Crystal record: Cd4ZrSc3Bi4 (I-42m)

This crystal was built from MgHfBi (P4/nmm; itself a constructed crystal) by replacing Hf by Sc, then replacing Mg by Cd, then replacing 25% of the Sc by Zr in an ordered pattern.

How was it computed?
We optimised the atoms and lattice with plane-wave r2SCAN in VASP, keeping the symmetry. For comparison we relaxed it with PBEsol (GPAW), the machine-learned potential MACE-MPA-0 and BEEF-vdW (VASP).

Computing times, on virtual CPUs of a shared Intel Xeon server
Method | k-points | One run
r2SCAN (VASP) | 6×6×6 | not given
PBEsol (GPAW) | 6×6×6 | 3 min on 8 CPUs
BEEF-vdW (VASP) | 6×6×6 | not given
MACE-MPA-0 | n/a | under 1 s on 1 CPU
One run is the wall time to compute the 12-atom cell from scratch, at fixed geometry with those k-points, plus any analysis of its bands, orbitals and charges, which differs between methods.

BEEF-vdW is a GGA with nonlocal correlation for dispersion forces, fitted with surface chemistry in mind. The density of states is a broadened average over interpolated bands, and can be 20% or more from the value at the Fermi level itself.

Where are the atoms?
The crystal is tetragonal, I-42m (No. 121), with a = 6.700 Å, c = 13.996 Å. Its sites are Cd 8i (0.250, 0.250, 0.3550); Zr 2a (0, 0, 0); Sc 2b (0, 0, 1/2), 4c (0, 1/2, 0); Bi 8i (0.252, 0.252, 0.1415).

What is known of its stability?
At 0 K, MACE-MPA-0 finds no imaginary vibration in a supercell of 48 atoms. Its r2SCAN energy of mixing from CdScBi and CdZrBi in the P4/nmm structure is +17 meV/atom.

What does the calculation predict?
Property | Method and value
Formation energy (eV/atom) | r2SCAN gives −0.380, PBEsol gives −0.347, MACE-MPA-0 gives −0.300, BEEF-vdW gives −0.291
Volume per atom (Å³) | r2SCAN gives 26.18, PBEsol gives 24.89, MACE-MPA-0 gives 26.06, BEEF-vdW gives 27.31
Bulk modulus (GPa) | MACE-MPA-0 gives 43
Density of states within 0.4 eV of E_F (states/eV per atom) | r2SCAN gives 0.51, PBEsol gives 0.62, BEEF-vdW gives 0.60

It has no band gap in r2SCAN, and the states at the Fermi level are mainly Sc d and Zr d.